Relaxed structures: R-3m SrCN2(01-12) on Ibam Ba2ZnAs2(010)

6 cells of SrCN2(01-12) on 3 of Ba2ZnAs2(010), with [20-2-1] along [100]; the film is strained by +2.0% and +0.9% in the plane and −1.2% along its normal. The learned potential PET-MAD placed the film on the substrate, for up to three pairs of terminations. DFT then relaxed up to 6 Å on each side of the interface, with the rest of the substrate held and the rest of the film rigid, and the same atoms of each slab alone.

The interface (48 As, 48 Ba, 36 C, 72 N, 36 Sr and 24 Zn atoms), relaxed in r2SCAN+rVV10:
264
Lattice="0 6.8807 0 -19.6289 0 0 0 0 56" pbc="T T F"
Ba -16.357 1.462 6.816
Ba -9.814 1.462 6.816
Ba -3.271 1.462 6.816
Ba -13.088 5.43 6.814
Ba -6.545 5.43 6.814
Ba -0.002 5.43 6.814
As -13.086 2.061 7.265
As -6.543 2.061 7.265
As 0 2.061 7.265
As -16.361 4.833 7.265
As -9.819 4.833 7.265
As -3.276 4.833 7.265
Zn -17.99 3.448 8.711
Zn -14.721 3.45 8.712
Zn -11.447 3.448 8.711
Zn -8.178 3.45 8.712
Zn -4.904 3.448 8.711
Zn -1.635 3.45 8.712
As -16.357 2.05 10.096
As -9.814 2.05 10.096
As -3.271 2.05 10.096
As -13.086 4.838 10.098
As -6.543 4.838 10.098
As 0 4.838 10.098
Ba -13.086 1.338 10.553
Ba -6.543 1.338 10.553
Ba 0 1.338 10.553
Ba -16.358 5.554 10.555
Ba -9.816 5.554 10.555
Ba -3.273 5.554 10.555
Ba -16.357 2.097 13.5
Ba -9.814 2.097 13.5
Ba -3.272 2.097 13.5
Ba -13.086 4.784 13.5
Ba -6.543 4.784 13.5
Ba 0 4.784 13.5
As -13.086 1.385 13.923
As -6.543 1.385 13.923
As 0 1.385 13.923
As -16.357 5.495 13.923
As -9.814 5.495 13.923
As -3.272 5.495 13.923
Zn -17.993 0 15.368
Zn -14.722 0 15.368
Zn -11.45 0 15.368
Zn -8.179 0 15.368
Zn -4.907 0 15.368
Zn -1.636 0 15.368
As -16.357 1.385 16.814
As -9.814 1.385 16.814
As -3.272 1.385 16.814
As -13.086 5.495 16.814
As -6.543 5.495 16.814
As 0 5.495 16.814
Ba -13.086 2.097 17.237
Ba -6.543 2.097 17.237
Ba 0 2.097 17.237
Ba -16.357 4.784 17.237
Ba -9.814 4.784 17.237
Ba -3.272 4.784 17.237
Ba -16.357 1.343 20.218
Ba -9.814 1.343 20.218
Ba -3.272 1.343 20.218
Ba -13.086 5.537 20.218
Ba -6.543 5.537 20.218
Ba 0 5.537 20.218
As -13.086 2.055 20.641
As -6.543 2.055 20.641
As 0 2.055 20.641
As -16.357 4.826 20.641
As -9.814 4.826 20.641
As -3.272 4.826 20.641
Zn -17.993 3.44 22.086
Zn -14.722 3.44 22.086
Zn -11.45 3.44 22.086
Zn -8.179 3.44 22.086
Zn -4.907 3.44 22.086
Zn -1.636 3.44 22.086
As -16.357 2.055 23.532
As -9.814 2.055 23.532
As -3.272 2.055 23.532
As -13.086 4.826 23.532
As -6.543 4.826 23.532
As 0 4.826 23.532
Ba -13.086 1.343 23.955
Ba -6.543 1.343 23.955
Ba 0 1.343 23.955
Ba -16.357 5.537 23.955
Ba -9.814 5.537 23.955
Ba -3.272 5.537 23.955
Ba -9.806 2.01 26.946
Ba -16.374 2.218 26.919
Ba -13.095 4.895 26.918
Ba -3.303 2.034 26.969
Ba -6.561 4.681 26.959
Ba -0.012 4.811 26.961
As -13.046 1.501 27.305
As -16.358 5.678 27.321
As -6.578 1.222 27.376
As -0.063 1.418 27.362
As -9.865 5.39 27.371
As -3.261 5.422 27.37
Zn -18.022 0.127 28.745
Zn -14.687 0.17 28.751
Zn -8.242 6.728 28.825
Zn -4.917 6.749 28.796
Zn -1.651 6.858 28.848
Zn -11.451 0.005 28.886
As -16.367 1.634 30.214
As -3.306 1.287 30.254
As -6.566 5.288 30.285
As -19.602 5.528 30.258
As -13.138 5.742 30.297
As -9.823 1.19 30.367
Ba -13.139 2.379 30.448
Ba -9.819 4.563 30.606
Ba -16.331 5.121 30.612
Ba -6.582 1.795 30.698
Ba -19.621 2.097 30.686
Ba -3.288 4.723 30.672
N -13.495 3.296 33.238
N -0.64 1.279 33.424
N -5.898 1.419 33.401
N -8.992 3.656 33.352
N -3.869 3.689 33.355
N -16.754 5.514 33.352
Sr -3.23 1.189 33.48
Sr -19.412 5.696 33.533
Sr -16.136 2.993 33.635
C -12.797 4.252 33.591
Sr -12.857 0.804 33.715
C -19.516 2.211 33.68
C -9.666 2.681 33.717
Sr -6.399 3.955 33.748
C -3.133 4.626 33.654
C -16.075 6.477 33.695
C -6.489 0.427 33.82
N -18.746 3.155 33.874
N -2.398 5.584 33.889
Sr -9.562 6.158 33.941
N -12.107 5.203 33.967
N -15.406 0.565 34.062
N -10.302 1.734 34.171
N -7.04 6.342 34.346
N -3.363 1.008 36.157
N -16.294 3.114 36.197
N -19.588 5.523 36.199
N -13.023 0.791 36.257
N -6.63 3.246 36.263
N -9.832 5.454 36.4
Sr -15.632 0.637 36.642
Sr -5.934 0.703 36.583
C -2.643 1.918 36.572
Sr -9.231 2.927 36.555
Sr -18.92 3.032 36.574
C -15.651 4.067 36.633
Sr -12.418 5.178 36.614
Sr -2.554 5.387 36.573
C -18.916 6.465 36.616
C -12.401 1.757 36.694
C -5.893 4.148 36.665
C -9.164 6.408 36.793
N -18.24 0.53 37.024
N -1.915 2.827 36.982
N -5.151 5.063 37.028
N -8.495 0.499 37.133
N -11.783 2.728 37.121
N -15.007 5.021 37.066
N -15.574 0.809 39.198
N -5.76 0.809 39.198
N -18.845 3.103 39.198
N -9.031 3.103 39.198
N -12.302 5.396 39.198
N -2.488 5.396 39.198
Sr -18.22 0.614 39.673
Sr -8.406 0.614 39.673
C -14.948 1.761 39.672
C -5.134 1.761 39.672
Sr -11.677 2.908 39.673
Sr -1.863 2.908 39.673
C -18.22 4.054 39.672
C -8.405 4.054 39.672
Sr -14.949 5.201 39.673
Sr -5.134 5.201 39.673
C -11.677 6.348 39.672
C -1.862 6.348 39.672
N -11.052 0.418 40.147
N -1.237 0.418 40.147
N -14.323 2.712 40.147
N -4.509 2.712 40.147
N -17.595 5.006 40.147
N -7.78 5.006 40.147
N -18.044 0.786 42.279
N -8.23 0.786 42.279
N -11.501 3.079 42.279
N -1.687 3.079 42.279
N -14.773 5.373 42.279
N -4.958 5.373 42.279
Sr -10.876 0.591 42.754
Sr -1.062 0.591 42.754
C -17.419 1.737 42.753
C -7.604 1.737 42.753
Sr -14.148 2.884 42.754
Sr -4.333 2.884 42.754
C -10.876 4.031 42.753
C -1.061 4.031 42.753
Sr -17.419 5.178 42.754
Sr -7.605 5.178 42.754
C -14.147 6.324 42.753
C -4.333 6.324 42.753
N -13.522 0.395 43.228
N -3.708 0.395 43.228
N -16.794 2.689 43.228
N -6.979 2.689 43.228
N -10.251 4.982 43.228
N -0.436 4.982 43.228
N -10.835 0.704 45.394
N -1.021 0.704 45.394
N -14.107 2.997 45.394
N -4.293 2.997 45.394
N -17.378 5.291 45.394
N -7.564 5.291 45.394
C -10.151 1.64 45.799
C -0.337 1.64 45.799
C -13.423 3.933 45.799
C -3.608 3.933 45.799
C -16.694 6.227 45.799
C -6.88 6.227 45.799
Sr -13.417 0.498 45.859
Sr -3.602 0.498 45.859
Sr -16.688 2.792 45.859
Sr -6.874 2.792 45.859
Sr -10.145 5.085 45.859
Sr -0.331 5.085 45.859
N -16.008 0.282 46.199
N -6.193 0.282 46.199
N -19.279 2.576 46.199
N -9.465 2.576 46.199
N -12.736 4.869 46.199
N -2.922 4.869 46.199
N -13.446 0.456 48.536
N -3.631 0.456 48.536
N -16.717 2.75 48.536
N -6.903 2.75 48.536
N -10.174 5.043 48.536
N -0.36 5.043 48.536
Sr -16.036 0.239 48.768
Sr -6.222 0.239 48.768
C -12.734 1.429 48.821
C -2.919 1.429 48.821
Sr -19.308 2.533 48.768
Sr -9.493 2.533 48.768
C -16.005 3.723 48.821
C -6.191 3.723 48.821
Sr -12.765 4.826 48.768
Sr -2.95 4.826 48.768
C -19.277 6.016 48.821
C -9.462 6.016 48.821
N -18.572 0.102 49.063
N -8.758 0.102 49.063
N -12.029 2.395 49.063
N -2.215 2.395 49.063
N -15.301 4.689 49.063
N -5.486 4.689 49.063

The strained slab of R-3m SrCN2(01-12) alone (36 C, 72 N and 36 Sr atoms), relaxed in r2SCAN+rVV10:
144
Lattice="0 6.8807 0 -19.6289 0 0 0 0 28.8" pbc="T T F"
N -10.56 1.073 6.594
N -0.746 1.072 6.593
N -13.832 3.365 6.594
N -4.017 3.365 6.592
N -17.104 5.659 6.593
N -7.289 5.659 6.592
C -9.853 2.043 6.825
C -0.039 2.042 6.825
C -13.124 4.336 6.825
C -3.31 4.335 6.824
C -16.396 6.629 6.824
C -6.582 6.629 6.824
Sr -13.094 0.939 6.864
Sr -3.279 0.939 6.864
Sr -16.365 3.233 6.864
Sr -6.55 3.233 6.864
Sr -9.822 5.527 6.864
Sr -0.008 5.526 6.864
N -15.682 0.727 7.085
N -5.868 0.727 7.085
N -18.954 3.02 7.085
N -9.139 3.021 7.085
N -12.411 5.314 7.085
N -2.596 5.314 7.085
N -13.147 0.861 9.429
N -3.332 0.862 9.428
N -16.418 3.155 9.428
N -6.604 3.155 9.428
N -9.875 5.449 9.428
N -0.061 5.449 9.428
Sr -15.74 0.646 9.761
Sr -5.925 0.646 9.761
C -12.462 1.802 9.83
C -2.647 1.802 9.829
Sr -19.011 2.94 9.761
Sr -9.197 2.94 9.761
C -15.733 4.095 9.829
C -5.919 4.096 9.829
Sr -12.468 5.233 9.761
Sr -2.654 5.233 9.761
C -19.004 6.389 9.829
C -9.19 6.39 9.829
N -18.319 0.451 10.222
N -8.504 0.451 10.222
N -11.776 2.744 10.222
N -1.961 2.745 10.222
N -15.047 5.038 10.222
N -5.233 5.038 10.222
N -15.621 0.76 12.378
N -5.806 0.76 12.378
N -18.892 3.054 12.378
N -9.078 3.054 12.378
N -12.349 5.347 12.378
N -2.535 5.347 12.378
Sr -18.267 0.565 12.853
Sr -8.453 0.565 12.853
C -14.995 1.711 12.852
C -5.181 1.711 12.852
Sr -11.724 2.858 12.853
Sr -1.91 2.858 12.853
C -18.267 4.005 12.852
C -8.452 4.005 12.852
Sr -14.996 5.152 12.853
Sr -5.181 5.152 12.853
C -11.724 6.298 12.852
C -1.909 6.298 12.852
N -11.099 0.369 13.327
N -1.284 0.369 13.327
N -14.37 2.663 13.327
N -4.556 2.663 13.327
N -17.642 4.957 13.327
N -7.827 4.957 13.327
N -18.091 0.737 15.458
N -8.277 0.737 15.458
N -11.548 3.03 15.458
N -1.734 3.03 15.458
N -14.82 5.324 15.458
N -5.005 5.324 15.458
Sr -10.923 0.541 15.933
Sr -1.109 0.541 15.933
C -17.465 1.688 15.933
C -7.651 1.688 15.933
Sr -14.194 2.835 15.933
Sr -4.38 2.835 15.933
C -10.922 3.982 15.933
C -1.108 3.982 15.933
Sr -17.466 5.129 15.933
Sr -7.652 5.129 15.933
C -14.194 6.275 15.933
C -4.38 6.275 15.933
N -13.569 0.346 16.408
N -3.755 0.346 16.408
N -16.84 2.639 16.408
N -7.026 2.639 16.408
N -10.297 4.933 16.408
N -0.483 4.933 16.408
N -10.882 0.654 18.574
N -1.068 0.654 18.574
N -14.154 2.948 18.574
N -4.34 2.948 18.574
N -17.425 5.242 18.574
N -7.611 5.242 18.574
Sr -13.463 0.449 19.039
Sr -3.649 0.449 19.039
C -10.198 1.59 18.979
C -0.384 1.59 18.979
Sr -16.735 2.743 19.039
Sr -6.92 2.743 19.039
C -13.47 3.884 18.979
C -3.655 3.884 18.979
Sr -10.192 5.036 19.039
Sr -0.378 5.036 19.039
C -16.741 6.178 18.979
C -6.927 6.178 18.979
N -16.055 0.233 19.379
N -6.24 0.233 19.379
N -19.326 2.526 19.379
N -9.511 2.526 19.379
N -12.783 4.82 19.379
N -2.969 4.82 19.379
N -13.492 0.407 21.716
N -3.678 0.407 21.716
N -16.764 2.7 21.716
N -6.95 2.7 21.716
N -10.221 4.994 21.716
N -0.407 4.994 21.716
Sr -16.083 0.19 21.948
Sr -6.269 0.19 21.948
Sr -19.355 2.483 21.948
Sr -9.54 2.483 21.948
Sr -12.812 4.777 21.948
Sr -2.997 4.777 21.948
C -12.781 1.38 22
C -2.966 1.38 22
C -16.052 3.674 22
C -6.238 3.674 22
C -19.323 5.967 22
C -9.509 5.967 22
N -18.619 0.053 22.243
N -8.805 0.053 22.243
N -12.076 2.346 22.243
N -2.262 2.346 22.243
N -15.348 4.64 22.243
N -5.533 4.64 22.243
